Relaxed point defects in LaTaO4 (Cmc21)

Each is one defect in a periodic cell, named by the atoms that it adds and removes. Nearby atoms may have rearranged, and its site needn't be the most stable one. Unless it was free, the lattice is the bulk crystal's, which may come from another functional.

One interstitial H atom (HLa10O40Ta10, charge +1), loosely relaxed in r2SCAN:
61
Lattice="-1.9761 -7.3559 -5.6493 1.9761 -7.3559 5.6493 -7.9043 0 5.6493" pbc="T T T"
O -3.891 -7.829 -3.515
La -2.008 -9.747 -2.941
Ta -3.956 -6.122 -2.604
O -1.982 -6.123 -2.411
O -1.998 -11.69 -1.441
O -3.96 -9.718 -1.354
O -3.914 -4.451 -1.429
O -7.891 -6.879 -0.675
O -3.962 -6.9 -0.667
La -5.931 -4.861 -0.072
La -1.988 -5.038 0.017
Ta -0.004 -8.663 0.17
Ta -7.902 -8.609 0.179
Ta -3.969 -8.633 0.191
O -0.01 -1.24 0.318
O -5.937 -8.615 0.4
O -1.984 -8.62 0.421
O -1.968 -2.937 1.22
O -4.001 -10.319 1.327
O 0.005 -10.263 1.363
O -1.974 -12.303 1.545
O -3.982 -4.976 1.531
O 0.023 -4.942 1.495
O -7.896 -4.953 1.55
O -7.954 -7.802 2.131
O -3.969 -7.837 2.153
O 0.057 -7.792 2.245
La -2.075 -10.007 2.707
La -3.916 -2.591 2.721
La -5.952 -9.895 2.756
Ta -3.964 -6.138 3.043
H -0.01 -8.434 3.053
Ta -7.914 -6.117 3.063
O -1.967 -6.053 3.149
Ta 0.002 -5.91 3.094
O -3.96 -13.457 3.18
O -5.942 -6.107 3.271
O -0.047 -9.446 4.116
O -5.931 -11.774 4.21
O -7.965 -4.425 4.22
O -3.94 -4.447 4.202
O -3.943 -9.772 4.334
O -7.937 -9.732 4.297
O -5.901 -2.419 4.324
O -7.951 -6.894 5.019
O -3.89 -6.905 4.966
O -0.055 -6.799 5.026
La -7.878 -12.239 5.631
La -2.02 -4.915 5.625
La -5.932 -4.8 5.575
Ta -3.954 -8.62 5.846
Ta -0.019 -8.566 5.82
O -5.938 -8.64 5.984
O -1.982 -8.595 6.091
O -3.927 -10.296 6.997
O -5.959 -2.902 7.008
O -3.989 -4.954 7.175
O -4.05 -7.803 7.783
La -5.846 -9.965 8.388
Ta -3.972 -6.11 8.686
O -5.946 -6.025 8.938

One interstitial H atom (HLa10O40Ta10, charge -1), loosely relaxed in r2SCAN:
61
Lattice="-1.9761 -7.3559 -5.6493 1.9761 -7.3559 5.6493 -7.9043 0 5.6493" pbc="T T T"
O -3.777 -7.782 -3.58
La -2.04 -9.852 -2.968
Ta -3.934 -6.13 -2.653
O -1.954 -6.018 -2.393
O -3.964 -9.756 -1.302
O -7.905 -6.898 -0.696
O -3.956 -6.918 -0.704
La -5.91 -4.844 -0.064
La -1.962 -4.793 -0.096
Ta -7.995 -8.625 0.183
Ta -3.99 -8.607 0.223
Ta -0.018 -8.628 0.185
O -0.024 -1.359 0.234
O -5.933 -8.6 0.436
O -1.969 -8.617 0.386
O -2.037 -2.883 1.308
O -3.957 -10.28 1.381
O 0.023 -10.277 1.353
O -1.965 -12.313 1.505
O -7.893 -4.967 1.509
O -3.93 -4.971 1.531
O -0.028 -4.929 1.513
O -8.006 -7.814 2.121
O 0.082 -7.771 2.122
O -3.887 -7.818 2.152
La -5.935 -9.886 2.764
La -1.93 -9.865 2.777
La -3.939 -2.549 2.792
Ta -7.895 -6.108 3.024
Ta -3.933 -6.116 3.048
Ta 0.008 -6.074 3.039
O -3.945 -13.533 3.145
O -5.909 -6.16 3.183
O -1.954 -6.041 3.249
O -5.876 -11.776 4.193
O -2.01 -11.804 4.194
O -3.964 -4.461 4.225
O -7.814 -4.449 4.192
O -0.022 -4.376 4.185
O 0.064 -9.943 4.334
O -7.919 -9.753 4.305
O -5.875 -2.414 4.323
O -3.887 -9.756 4.377
H -1.39 -8.243 4.35
O -7.87 -6.905 4.962
O -3.933 -6.921 4.983
O 0.221 -6.8 5.016
La -7.913 -12.194 5.56
La -5.918 -4.874 5.618
La -1.956 -4.796 5.597
Ta -0.192 -8.585 5.691
Ta -3.969 -8.62 5.888
O -5.922 -8.676 5.975
O -2.034 -8.505 6.431
O -3.94 -10.309 7.035
O -5.922 -2.936 7.011
O -3.918 -4.948 7.16
O -4.183 -7.811 7.836
La -5.916 -9.88 8.429
Ta -3.949 -6.105 8.678
O -5.921 -5.93 8.828

One interstitial H atom (HLa10O40Ta10, atomic moments summing to 0.6 μB), loosely relaxed in r2SCAN:
61
Lattice="-1.9761 -7.3559 -5.6493 1.9761 -7.3559 5.6493 -7.9043 0 5.6493" pbc="T T T"
O -3.802 -7.829 -3.499
La -1.969 -9.859 -2.873
Ta -3.932 -6.127 -2.614
O -1.961 -6.038 -2.379
O -3.968 -4.463 -1.445
O -3.959 -9.77 -1.301
O -7.88 -6.904 -0.683
O -3.966 -6.92 -0.684
La -1.963 -4.816 -0.067
La -5.922 -4.856 -0.045
Ta -7.902 -8.613 0.215
Ta -3.954 -8.621 0.212
Ta 0.009 -8.605 0.2
Ta -1.978 -1.263 0.21
O 0.01 -1.315 0.328
O -5.918 -8.611 0.447
O -1.961 -8.643 0.37
O -7.877 -10.282 1.387
O -3.953 -10.308 1.37
O 0.032 -10.278 1.368
O -1.963 -2.933 1.382
O -1.95 -12.319 1.523
O -7.904 -4.956 1.512
O -3.949 -4.954 1.511
O 0.027 -4.936 1.508
O -7.973 -7.802 2.143
O -3.91 -7.822 2.142
O 0.063 -7.786 2.123
La -1.972 -9.966 2.717
La -5.914 -9.879 2.781
La -3.946 -2.546 2.781
Ta -7.897 -6.092 3.03
Ta -3.944 -6.112 3.021
Ta 0.025 -6.077 3.017
O -3.936 -13.516 3.161
O -5.92 -6.11 3.185
O -1.96 -5.993 3.177
H -1.894 -7.945 4.018
O -5.884 -11.789 4.192
O -3.957 -4.451 4.206
O -7.871 -4.411 4.191
O 0.012 -4.419 4.207
O -7.89 -9.764 4.335
O -3.906 -9.78 4.36
O -0.027 -9.792 4.365
O -5.891 -2.408 4.351
O -7.87 -6.895 4.968
O -3.919 -6.914 4.958
O -0.003 -6.914 4.961
La -7.887 -12.179 5.573
La -1.967 -4.85 5.587
La -5.915 -4.823 5.592
Ta -3.944 -8.627 5.858
O -5.905 -8.653 5.989
O -1.96 -8.586 6.204
O -3.943 -10.296 7.033
O -3.937 -4.968 7.16
O -4.059 -7.824 7.807
La -5.917 -9.85 8.43
Ta -3.934 -6.116 8.675
O -5.915 -6.027 8.893
